Relaxed crystal structures

IrPb (P63/mmc), relaxed in PBEsol:
{"group": "P6_3/mmc", "cell": {"a": 4.133, "c": 5.6}, "sites": [["Ir", "2a", 0, 0, 0], ["Pb", "2c", "1/3", "2/3", 0.25]]}

Ir2HgAl3 (P4/nmm), relaxed in r2SCAN:
{"group": "P4/nmm", "origin": 2, "cell": {"a": 3.217, "c": 18.038}, "sites": [["Al", "2c", 0.25, 0.25, 0.0401], ["Ir", "2c", 0.25, 0.25, 0.8876], ["Al", "2c", 0.25, 0.25, 0.186], ["Al", "2c", 0.25, 0.25, 0.731], ["Ir", "2c", 0.25, 0.25, 0.3258], ["Hg", "2c", 0.25, 0.25, 0.5622]]}

Ir9HgAl8 (P4/nmm), relaxed in r2SCAN:
{"group": "P4/nmm", "origin": 2, "cell": {"a": 2.981, "c": 56.316}, "sites": [["Ir", "2c", 0.25, 0.25, 0.0175], ["Al", "2c", 0.25, 0.25, 0.9581], ["Ir", "2c", 0.25, 0.25, 0.07], ["Al", "2c", 0.25, 0.25, 0.9043], ["Ir", "2c", 0.25, 0.25, 0.1229], ["Al", "2c", 0.25, 0.25, 0.8509], ["Ir", "2c", 0.25, 0.25, 0.176], ["Al", "2c", 0.25, 0.25, 0.7975], ["Ir", "2c", 0.25, 0.25, 0.2291], ["Al", "2c", 0.25, 0.25, 0.7443], ["Ir", "2c", 0.25, 0.25, 0.2822], ["Al", "2c", 0.25, 0.25, 0.6909], ["Ir", "2c", 0.25, 0.25, 0.3353], ["Al", "2c", 0.25, 0.25, 0.6374], ["Ir", "2c", 0.25, 0.25, 0.3882], ["Al", "2c", 0.25, 0.25, 0.5834], ["Ir", "2c", 0.25, 0.25, 0.4407], ["Hg", "2c", 0.25, 0.25, 0.5229]]}

Ir9HgGa8 (P4/nmm), relaxed in r2SCAN:
{"group": "P4/nmm", "origin": 2, "cell": {"a": 3.013, "c": 56.825}, "sites": [["Ir", "2c", 0.25, 0.25, 0.0173], ["Ga", "2c", 0.25, 0.25, 0.9587], ["Ir", "2c", 0.25, 0.25, 0.0698], ["Ga", "2c", 0.25, 0.25, 0.9046], ["Ir", "2c", 0.25, 0.25, 0.1227], ["Ga", "2c", 0.25, 0.25, 0.8509], ["Ir", "2c", 0.25, 0.25, 0.176], ["Ga", "2c", 0.25, 0.25, 0.7973], ["Ir", "2c", 0.25, 0.25, 0.2295], ["Ga", "2c", 0.25, 0.25, 0.7438], ["Ir", "2c", 0.25, 0.25, 0.2829], ["Ga", "2c", 0.25, 0.25, 0.6902], ["Ir", "2c", 0.25, 0.25, 0.3362], ["Ga", "2c", 0.25, 0.25, 0.6364], ["Ir", "2c", 0.25, 0.25, 0.3892], ["Ga", "2c", 0.25, 0.25, 0.5821], ["Ir", "2c", 0.25, 0.25, 0.4418], ["Hg", "2c", 0.25, 0.25, 0.5223]]}

Mg2Ir4Hg2Al (I4/mmm), no spin, relaxed in r2SCAN:
{"group": "I4/mmm", "cell": {"a": 3.057, "c": 30.363}, "sites": [["Al", "2a", 0, 0, 0], ["Ir", "4e", 0, 0, 0.4532], ["Mg", "4e", 0, 0, 0.0997], ["Ir", "4e", 0, 0, 0.3502], ["Hg", "4e", 0, 0, 0.2108]]}

RhIr8HgAl8 (P4/nmm), relaxed in r2SCAN:
{"group": "P4/nmm", "origin": 2, "cell": {"a": 2.979, "c": 56.331}, "sites": [["Ir", "2c", 0.25, 0.25, 0.0175], ["Al", "2c", 0.25, 0.25, 0.9581], ["Ir", "2c", 0.25, 0.25, 0.07], ["Al", "2c", 0.25, 0.25, 0.9043], ["Ir", "2c", 0.25, 0.25, 0.1229], ["Al", "2c", 0.25, 0.25, 0.8508], ["Ir", "2c", 0.25, 0.25, 0.176], ["Al", "2c", 0.25, 0.25, 0.7974], ["Ir", "2c", 0.25, 0.25, 0.2292], ["Al", "2c", 0.25, 0.25, 0.7441], ["Ir", "2c", 0.25, 0.25, 0.2824], ["Al", "2c", 0.25, 0.25, 0.6907], ["Ir", "2c", 0.25, 0.25, 0.3355], ["Al", "2c", 0.25, 0.25, 0.6371], ["Ir", "2c", 0.25, 0.25, 0.3886], ["Al", "2c", 0.25, 0.25, 0.5832], ["Rh", "2c", 0.25, 0.25, 0.4409], ["Hg", "2c", 0.25, 0.25, 0.5235]]}

RhIr7BeHgAl6 (P4/nmm), relaxed in r2SCAN:
{"group": "P4/nmm", "origin": 2, "cell": {"a": 2.96, "c": 49.804}, "sites": [["Ir", "2c", 0.25, 0.25, 0.0199], ["Al", "2c", 0.25, 0.25, 0.9522], ["Ir", "2c", 0.25, 0.25, 0.0797], ["Al", "2c", 0.25, 0.25, 0.8911], ["Ir", "2c", 0.25, 0.25, 0.1398], ["Al", "2c", 0.25, 0.25, 0.8302], ["Ir", "2c", 0.25, 0.25, 0.2002], ["Al", "2c", 0.25, 0.25, 0.7695], ["Ir", "2c", 0.25, 0.25, 0.2605], ["Al", "2c", 0.25, 0.25, 0.7086], ["Ir", "2c", 0.25, 0.25, 0.3208], ["Al", "2c", 0.25, 0.25, 0.6474], ["Ir", "2c", 0.25, 0.25, 0.381], ["Be", "2c", 0.25, 0.25, 0.5907], ["Rh", "2c", 0.25, 0.25, 0.4346], ["Hg", "2c", 0.25, 0.25, 0.5265]]}
